Relaxed point defects in HfZr5N4 (C2/m)

Each is one defect in a periodic cell, named by the atoms that it adds and removes. Nearby atoms may have rearranged, and its site needn't be the most stable one. Unless it was free, the lattice is the bulk crystal's, which may come from another functional.

One interstitial Li atom (Hf8LiN32Zr40), relaxed in r2SCAN with the lattice free:
81
Lattice="1.5166 -6.5424 -6.3703 -1.5166 -6.5425 6.3703 -14.0156 0 0.0116" pbc="T T T"
N -10.35 -6.54 -5.872
Zr -8.034 -6.559 -5.42
N -5.803 -6.54 -4.806
Zr -10.843 -4.909 -4.397
Zr -10.642 -8.144 -4.316
Zr -3.6 -6.551 -4.33
Li -8.673 -4.909 -3.628
Zr -6.238 -8.18 -3.174
Zr 0.699 -6.556 -3.201
Zr -6.157 -4.909 -3.174
Zr -8.855 -9.825 -2.056
Zr -1.866 -8.171 -2.055
Zr -8.816 -6.601 -1.951
Zr -1.868 -4.909 -2.039
Zr -8.816 -3.216 -1.951
N 0.337 -11.451 -1.585
N -6.653 -9.814 -1.551
N 0.344 -8.176 -1.572
N 0.336 -4.909 -1.566
N 0.344 -1.641 -1.572
N -6.625 -6.549 -1.528
N -6.625 -3.268 -1.528
Zr -11.456 -11.451 -0.995
Zr -4.441 -9.816 -0.992
Zr -11.456 -8.19 -0.974
Zr -4.432 -6.548 -0.963
Zr -11.436 -4.909 -1.029
Zr -4.432 -3.27 -0.963
Zr -11.456 -1.628 -0.974
N -9.182 -11.451 -0.518
N -2.189 -9.811 -0.541
N -9.183 -8.184 -0.504
N -2.171 -6.542 -0.522
N -9.167 -4.909 -0.49
N -2.171 -3.275 -0.522
N -9.183 -1.633 -0.504
Hf -6.994 -11.451 -0.009
Hf -0.027 -9.797 -0.046
Hf -6.986 -8.191 0.023
Hf -14.008 -6.54 0.005
Hf -6.993 -4.909 0.03
Hf -14.008 -3.278 0.005
Hf -6.986 -1.626 0.023
N -4.829 -11.451 0.518
N -11.867 -9.82 0.499
N -4.818 -8.181 0.522
N -11.836 -6.543 0.514
N -4.814 -4.909 0.526
N -11.836 -3.274 0.514
N -4.818 -1.636 0.522
Zr -2.579 -11.451 0.945
Zr -9.55 -9.8 0.95
Zr -2.558 -8.174 0.974
Zr -9.572 -6.543 1.014
Zr -2.553 -4.909 0.985
Zr -9.572 -3.275 1.014
Zr -2.558 -1.643 0.974
N -0.431 -11.451 1.517
N -7.32 -9.82 1.564
N -14.363 -8.176 1.553
N -7.343 -6.551 1.572
N -14.35 -4.909 1.556
N -7.343 -3.266 1.572
N -14.363 -1.642 1.553
Zr -5.117 -9.809 2.04
Zr -12.143 -4.909 2.034
Zr -12.159 -8.216 2.054
Zr -5.138 -6.542 2.05
Zr -5.138 -3.276 2.05
Zr -0.817 -9.804 3.169
Zr -7.754 -8.179 3.196
Zr -0.758 -6.543 3.169
Zr -7.745 -4.909 3.197
Zr -0.758 -3.274 3.169
Zr -3.383 -8.189 4.315
Zr -10.372 -6.535 4.314
Zr -3.387 -4.909 4.303
N -8.169 -6.546 4.819
Zr -5.958 -6.544 5.378
N -3.706 -6.548 5.83
Hf -1.543 -6.563 6.324
